Relaxed structures: I41/a CaWO4(001) on P-1 HfZrO4(001) [baddeleyite (001)]

1 cell of CaWO4(001) on 1 of HfZrO4(001), with [010] along [100]; the film is strained by −0.5% and −2.0% in the plane and +0.8% along its normal. The learned potential PET-MAD placed the film on the substrate, for up to three pairs of terminations. DFT then relaxed up to 6 Å on each side of the interface, with the rest of the substrate held and the rest of the film rigid, and the same atoms of each slab alone.

The interface (7 Ca, 8 Hf, 60 O, 7 W and 8 Zr atoms), relaxed in r2SCAN+rVV10:
90
Lattice="5.1182 0 0 0.0125 5.1936 0 0 0 53.76" pbc="T T F"
O 2.811 3.72 6.767
O 5.106 1.075 7.11
Zr 1.569 5.01 7.663
Hf 3.939 2.479 7.944
O 0.357 3.677 8.426
O 2.361 1.356 8.833
O 2.75 3.999 9.337
O 4.689 1.725 9.874
Hf 1.266 2.856 10.248
Zr 3.507 0.26 10.63
O 0.067 4.308 10.994
O 1.918 1.36 11.589
O 2.393 3.861 11.899
O 4.216 0.894 12.585
Zr 0.838 4.999 12.86
Hf 3.048 2.41 13.288
O 4.775 3.48 13.565
O 1.483 1.296 14.269
O 1.979 3.943 14.485
O 3.805 1.758 15.188
Hf 0.415 2.828 15.465
Zr 2.624 0.239 15.893
O 4.364 4.344 16.169
O 1.045 1.368 16.881
O 1.555 3.859 17.097
O 3.354 0.883 17.809
Zr 5.094 4.988 18.084
Hf 2.185 2.399 18.512
O 3.913 3.469 18.789
O 0.621 1.284 19.493
O 1.117 3.932 19.709
O 2.943 1.747 20.412
Hf 4.67 2.817 20.689
Zr 1.762 0.228 21.117
O 3.502 4.333 21.392
O 0.193 1.36 22.096
O 0.686 3.862 22.36
O 2.529 0.918 22.986
Zr 4.224 4.979 23.331
Hf 1.322 2.366 23.736
O 3.007 3.525 24.09
O 4.93 1.239 24.69
O 0.238 3.882 25.043
O 2.191 1.592 25.544
Hf 3.756 2.818 25.98
Zr 0.967 0.211 26.351
O 2.582 4.16 26.857
O 4.619 1.442 27.279
O 5.116 3.911 27.792
O 1.79 1.224 28.138
W 0.726 2.53 28.798
Ca 3.44 5.156 28.944
O 1.96 3.382 29.758
O 4.661 1.863 29.934
O 4.652 4.427 30.834
O 2.029 0.77 30.881
Ca 3.303 2.614 31.776
W 0.755 0.015 31.859
O 5.028 1.294 32.791
O 1.577 3.901 32.785
O 2.45 1.232 33.642
O 4.154 3.968 33.641
W 3.296 0.002 34.629
Ca 0.744 2.599 34.638
O 4.523 0.842 35.619
O 2.094 4.344 35.627
O 2.09 1.747 36.479
O 4.527 3.437 36.486
Ca 0.738 0.001 37.468
W 3.302 2.599 37.48
O 4.148 1.369 38.466
O 2.457 3.832 38.463
O 1.588 1.372 39.312
O 5.015 3.829 39.314
Ca 3.296 0.002 40.309
W 0.743 2.599 40.3
O 4.646 1.747 41.298
O 1.97 3.439 41.29
O 1.991 0.822 42.189
O 4.623 4.365 42.187
W 0.738 0.001 43.16
Ca 3.303 2.597 43.179
O 5.006 1.244 44.125
O 1.598 3.951 44.123
O 2.407 1.292 45.053
O 4.196 3.901 45.059
W 3.293 0 45.963
Ca 0.742 2.596 45.952
O 4.451 0.885 46.954
O 2.139 4.314 46.951

The strained slab of I41/a CaWO4(001) alone (7 Ca, 28 O and 7 W atoms), relaxed in r2SCAN+rVV10:
42
Lattice="5.1182 0 0 0.0125 5.1936 0 0 0 32" pbc="T T F"
O 1.608 1.437 6.537
O 4.991 3.757 6.537
W 0.739 2.596 7.54
Ca 3.304 5.192 7.543
O 4.573 1.696 8.448
O 2.024 3.494 8.451
O 1.962 0.856 9.358
O 4.636 4.333 9.358
Ca 3.298 2.594 10.31
W 0.746 5.191 10.337
O 5.02 1.25 11.303
O 1.577 3.939 11.306
O 2.447 1.226 12.175
O 4.151 3.962 12.173
Ca 0.741 2.593 13.171
W 3.306 5.19 13.161
O 4.52 0.836 14.152
O 2.091 4.338 14.159
O 2.087 1.741 15.012
O 4.524 3.431 15.018
W 3.299 2.593 16.012
Ca 0.748 5.188 16.001
O 4.145 1.363 16.999
O 2.454 3.826 16.996
O 1.586 1.365 17.845
O 5.012 3.823 17.846
W 0.74 2.593 18.833
Ca 3.306 5.189 18.842
O 4.644 1.741 19.831
O 1.967 3.433 19.823
O 1.988 0.816 20.722
O 4.62 4.359 20.72
Ca 3.301 2.591 21.712
W 0.747 5.189 21.693
O 5.004 1.238 22.658
O 1.595 3.945 22.655
O 2.404 1.286 23.586
O 4.194 3.895 23.592
Ca 0.739 2.59 24.484
W 3.302 5.187 24.496
O 4.449 0.878 25.487
O 2.136 4.308 25.484

The interface (7 Ca, 8 Hf, 60 O, 7 W and 8 Zr atoms), relaxed in r2SCAN+rVV10:
90
Lattice="5.1182 0 0 0.0125 5.1936 0 0 0 53.76" pbc="T T F"
O 3.239 4.133 6.582
O 0.469 1.612 6.903
Hf 2.005 2.866 7.506
Zr 4.379 0.219 7.711
O 0.769 4.178 8.246
O 2.803 1.336 8.642
O 3.156 3.843 9.165
O 5.11 0.973 9.682
Zr 1.675 5.004 10.075
Hf 3.931 2.415 10.458
O 0.477 3.546 10.822
O 2.356 1.329 11.409
O 2.816 3.974 11.726
O 4.668 1.769 12.397
Hf 1.277 2.839 12.674
Zr 3.487 0.25 13.102
O 0.108 4.355 13.377
O 1.907 1.379 14.089
O 2.418 3.871 14.305
O 4.216 0.894 15.017
Zr 0.838 4.999 15.292
Hf 3.048 2.41 15.72
O 4.775 3.48 15.998
O 1.483 1.296 16.701
O 1.979 3.943 16.917
O 3.805 1.758 17.621
Hf 0.415 2.828 17.898
Zr 2.624 0.239 18.326
O 4.364 4.344 18.601
O 1.045 1.368 19.313
O 1.555 3.859 19.529
O 3.354 0.883 20.241
Zr 5.094 4.988 20.517
Hf 2.185 2.399 20.944
O 3.913 3.469 21.221
O 0.63 1.278 21.914
O 1.108 3.927 22.193
O 2.966 1.723 22.809
Hf 4.656 2.823 23.148
Zr 1.76 0.257 23.552
O 3.5 4.329 23.839
O 0.255 1.403 24.502
O 0.716 3.88 24.942
O 2.614 1.062 25.38
Zr 4.195 5.02 25.766
Hf 1.405 2.364 26.218
O 3.118 3.629 26.641
O 0.086 1.01 27.091
O 0.839 3.554 28.136
O 2.539 1.412 28.262
Ca 4.437 0.113 29.096
W 1.814 2.624 29.312
O 3.141 3.583 30.061
O 0.604 1.731 30.316
O 0.658 4.374 30.914
O 3.069 0.987 30.985
W 1.792 0.143 31.922
Ca 4.371 2.733 31.979
O 2.629 4.094 32.905
O 0.961 1.341 32.958
O 3.506 1.362 33.796
O 0.091 4.098 33.794
W 4.352 0.132 34.782
Ca 1.799 2.728 34.792
O 0.461 0.972 35.773
O 3.15 4.474 35.78
O 3.146 1.877 36.633
O 0.465 3.567 36.639
Ca 1.794 0.131 37.622
W 4.358 2.729 37.633
O 0.085 1.499 38.62
O 3.513 3.962 38.617
O 2.644 1.501 39.465
O 0.953 3.959 39.467
Ca 4.352 0.132 40.463
W 1.799 2.729 40.453
O 3.026 3.569 41.444
O 0.584 1.877 41.452
O 3.047 0.952 42.343
O 0.56 4.495 42.341
W 1.794 0.131 43.314
Ca 4.359 2.727 43.333
O 0.944 1.374 44.278
O 2.654 4.081 44.276
O 3.462 1.422 45.206
O 0.134 4.031 45.212
W 4.349 0.13 46.116
Ca 1.798 2.725 46.105
O 0.389 1.014 47.108
O 3.195 4.444 47.104
